Relaxed point defects in Bi2O2Se (I4/mmm)

Each is one defect in a periodic cell, named by the atoms that it adds and removes. Nearby atoms may have rearranged, and its site needn't be the most stable one. Unless it was free, the lattice is the bulk crystal's, which may come from another functional.

One Se vacancy (Bi24O24Se11), loosely relaxed in r2SCAN:
59
Lattice="7.7855 -7.7855 0 9.7318 1.9464 -6.1434 9.7318 1.9464 6.1434" pbc="T T T"
Bi 15.567 -3.897 -4.337
Bi 11.678 -0.008 -4.324
O 15.585 -5.842 -3.112
O 9.732 -3.887 -3.065
O 13.634 -3.888 -3.082
O 17.506 -3.91 -3.057
O 21.389 -3.91 -3.09
O 11.693 -1.944 -3.112
O 15.578 -1.945 -3.119
O 9.726 0.008 -3.089
O 13.624 0.004 -3.085
O 17.534 0.012 -3.055
O 11.663 1.935 -3.079
Bi 13.636 -5.857 -1.829
Bi 9.75 -5.82 -1.789
Bi 5.84 -1.951 -1.813
Bi 13.632 -1.951 -1.834
Bi 17.524 -1.95 -1.813
Bi 21.41 -1.955 -1.799
Bi 9.712 -1.946 -1.818
Bi 9.726 1.933 -1.829
Bi 17.524 1.945 -1.844
Bi 13.63 1.955 -1.815
Se 7.803 -3.854 -0.047
Se 11.627 -3.932 -0.019
Se 15.549 -3.878 -0.002
Se 19.461 -3.899 -0.018
Se 23.326 -3.877 0.001
Se 3.93 -0.014 -0.024
Se 7.793 0.004 0
Se 11.708 -0.017 -0.004
Se 15.623 0.044 0.017
Se 19.455 -0.029 0.029
Bi 9.727 -5.834 1.824
Bi 13.617 -5.838 1.793
Bi 17.523 -5.821 1.809
Bi 5.844 -1.934 1.786
Bi 9.73 -1.942 1.797
Bi 13.617 -1.938 1.809
Bi 17.532 -1.947 1.802
Bi 21.404 -1.943 1.799
Bi 17.501 1.925 1.769
Bi 13.614 1.96 1.809
O 9.713 -3.902 3.035
O 9.743 0.022 3.037
O 17.52 -0.002 3.048
O 15.589 -5.826 3.057
O 13.628 -3.896 3.067
O 17.528 -3.899 3.071
O 21.4 -3.902 3.07
O 11.672 -1.945 3.099
O 15.561 -1.948 3.093
O 5.862 0.019 3.068
O 13.616 -0.002 3.059
O 11.666 1.952 3.093
O 15.583 1.958 3.053
Bi 15.57 -3.879 4.311
Bi 11.684 0.005 4.321
Se 13.627 -1.949 6.129

One Se vacancy (Bi24O24Se11, charge +1, atomic moments summing to 0.5 μB), loosely relaxed in r2SCAN:
59
Lattice="7.7855 -7.7855 0 9.7318 1.9464 -6.1434 9.7318 1.9464 6.1434" pbc="T T T"
Bi 15.545 -3.87 -4.324
Bi 11.71 -0.032 -4.318
O 15.59 -5.846 -3.118
O 9.746 -3.888 -3.074
O 13.64 -3.89 -3.073
O 17.516 -3.908 -3.072
O 11.699 -1.942 -3.105
O 15.573 -1.949 -3.109
O 9.733 0.001 -3.088
O 13.626 -0.003 -3.075
O 17.523 0 -3.066
O 11.67 1.941 -3.098
Bi 17.497 1.91 -1.855
Bi 13.653 -5.857 -1.832
Bi 9.781 -5.795 -1.823
Bi 5.846 -1.955 -1.813
Bi 13.639 -1.955 -1.816
Bi 17.531 -1.972 -1.822
Bi 21.418 -1.955 -1.808
Bi 9.725 -1.932 -1.824
Bi 9.737 1.932 -1.843
Bi 13.623 1.944 -1.821
Se 7.794 -3.903 -0.033
Se 11.649 -3.927 -0.014
Se 15.558 -3.882 -0.008
Se 19.489 -3.866 -0.009
Se 23.363 -3.881 -0.003
Se 3.888 -0.01 -0.016
Se 7.77 -0.025 -0.014
Se 11.702 -0.015 -0.002
Se 15.614 0.03 0
Se 19.468 0.02 0.003
Bi 9.764 -5.803 1.822
Bi 13.639 -5.84 1.789
Bi 17.527 -5.831 1.813
Bi 17.534 -1.967 1.793
Bi 5.849 -1.94 1.779
Bi 9.736 -1.926 1.791
Bi 13.621 -1.945 1.781
Bi 21.411 -1.943 1.785
Bi 17.477 1.895 1.79
Bi 13.604 1.952 1.801
O 9.735 -3.896 3.034
O 13.633 -3.893 3.043
O 9.741 0.012 3.041
O 13.618 -0.006 3.041
O 17.515 -0.007 3.043
O 11.671 -5.847 3.058
O 15.59 -5.835 3.062
O 17.528 -3.897 3.056
O 21.41 -3.89 3.053
O 15.561 -1.953 3.072
O 11.686 -1.946 3.078
O 5.855 0.004 3.054
O 15.579 1.941 3.056
O 11.669 1.951 3.089
Bi 15.55 -3.861 4.289
Bi 11.715 -0.029 4.298
Se 13.629 -1.943 6.122
